Relaxed surfaces of Ti8C7 (Fm-3m)

Miller indices refer to the conventional cell with roughly a = 8.7 Å. A slab's termination, or an adsorbate's site, needn't be the most stable one. Unless it was free, the lattice is the bulk crystal's, which may come from another functional.

A (100) slab (21 C and 24 Ti atoms), relaxed in r2SCAN with the first 15 atoms held:
45
Lattice="6.1133 0 0 0 6.1133 0 0 0 25.5615" pbc="T T F"
Ti 3.057 0 11.727
C 1.528 1.528 11.727
C 4.585 1.528 11.727
Ti 0 3.057 11.727
Ti 3.057 3.057 11.673
C 1.528 4.585 11.727
C 4.585 4.585 11.727
Ti 0 0 11.782
C 0 0 13.889
C 3.057 0 13.889
Ti 1.49 1.49 13.889
Ti 4.624 1.49 13.889
C 0 3.057 13.889
Ti 1.49 4.624 13.889
Ti 4.624 4.624 13.889
Ti 0 0 7.331
C 1.519 1.519 7.383
C 4.594 1.519 7.383
Ti 3.057 3.057 7.447
C 1.519 4.594 7.383
C 4.594 4.594 7.383
Ti 3.057 0 7.514
Ti 0 3.057 7.514
C 3.057 0 9.546
C 0 3.057 9.546
Ti 1.568 1.568 9.587
Ti 4.545 1.568 9.587
C 3.057 3.057 9.556
Ti 1.568 4.545 9.587
Ti 4.545 4.545 9.587
Ti 0 0 15.997
Ti 3.057 0 16.01
Ti 0 3.057 16.01
C 1.529 1.529 16.067
C 4.585 1.529 16.067
Ti 3.057 3.057 16.05
C 1.529 4.585 16.067
C 4.585 4.585 16.067
Ti 1.582 1.582 18.117
Ti 4.531 1.582 18.117
Ti 1.582 4.531 18.117
Ti 4.531 4.531 18.117
C 3.057 3.057 18.189
C 3.057 0 18.319
C 0 3.057 18.319
